Relaxed crystal structures

NaGa4 (I4/mmm), relaxed in r2SCAN:
{"group": "I4/mmm", "cell": {"a": 4.197, "c": 11.129}, "sites": [["Na", "2a", 0, 0, 0], ["Ga", "4d", 0, 0.5, 0.25], ["Ga", "4e", 0, 0, 0.3892]]}

TaGa4 (Im-3m), relaxed in r2SCAN:
{"group": "Im-3m", "cell": {"a": 6.011}, "sites": [["Ta", "2a", 0, 0, 0], ["Ga", "8c", 0.25, 0.25, 0.25]]}

TiGa4 (Cmcm), relaxed in r2SCAN:
{"group": "Cmcm", "cell": {"a": 3.818, "b": 21.519, "c": 3.842}, "sites": [["Ti", "4c", 0, 0.648, 0.25], ["Ga", "4c", 0, 0.8455, 0.25], ["Ga", "4c", 0, 0.2499, 0.25], ["Ga", "4c", 0, 0.0473, 0.25], ["Ga", "4c", 0, 0.4416, 0.25]]}

LaGa4 (I4/mmm), relaxed in r2SCAN:
{"group": "I4/mmm", "cell": {"a": 4.503, "c": 10.079}, "sites": [["La", "2a", 0, 0, 0], ["Ga", "4d", 0, 0.5, 0.25], ["Ga", "4e", 0, 0, 0.3776]]}

NbGa4 (Cm), relaxed in r2SCAN:
{"group": "Cm", "cell": {"a": 5.372, "b": 18.129, "c": 5.375, "beta": 102.12}, "sites": [["Nb", "2a", 0, 0, 0], ["Nb", "4b", 0.3057, 0.1331, 0.3105], ["Ga", "2a", 0.1395, 0, 0.5166], ["Ga", "2a", 0.517, 0, 0.1382], ["Ga", "4b", 0.6641, 0.0769, 0.6688], ["Ga", "4b", 0.7833, 0.1203, 0.2019], ["Ga", "4b", 0.1946, 0.1179, 0.7851], ["Ga", "4b", 0.6116, 0.2474, 0.5829], ["Ga", "4b", 0.0154, 0.2504, 0.0717]]}

MoGa4 (F-43m), relaxed in r2SCAN:
{"group": "F-43m", "cell": {"a": 11.013}, "sites": [["Mo", "16e", 0.3405, 0.3405, 0.3405], ["Ga", "16e", 0.0964, 0.0964, 0.0964], ["Ga", "24f", 0.3067, 0, 0], ["Ga", "24g", 0.5623, 0.25, 0.25]]}

TaGa4 (F-43m), relaxed in r2SCAN:
{"group": "F-43m", "cell": {"a": 11.202}, "sites": [["Ta", "16e", 0.3383, 0.3383, 0.3383], ["Ga", "16e", 0.094, 0.094, 0.094], ["Ga", "24f", 0.3036, 0, 0], ["Ga", "24g", 0.5676, 0.25, 0.25]]}

CaGa4 (C2/m), relaxed in r2SCAN:
{"group": "C2/m", "cell": {"a": 6.147, "b": 6.092, "c": 6.07, "beta": 119.13}, "sites": [["Ca", "2a", 0, 0, 0], ["Ga", "4h", 0, 0.2313, 0.5], ["Ga", "4i", 0.4049, 0, 0.7689]]}

ReGa4 (P4/mmm), relaxed in r2SCAN:
{"group": "P4/mmm", "cell": {"a": 4.012, "c": 5.717}, "sites": [["Re", "1a", 0, 0, 0], ["Ga", "4i", 0, 0.5, 0.2788]]}

TiGa4 (Im-3m), no spin, relaxed in r2SCAN:
{"group": "Im-3m", "cell": {"a": 5.948}, "sites": [["Ti", "2a", 0, 0, 0], ["Ga", "8c", 0.25, 0.25, 0.25]]}
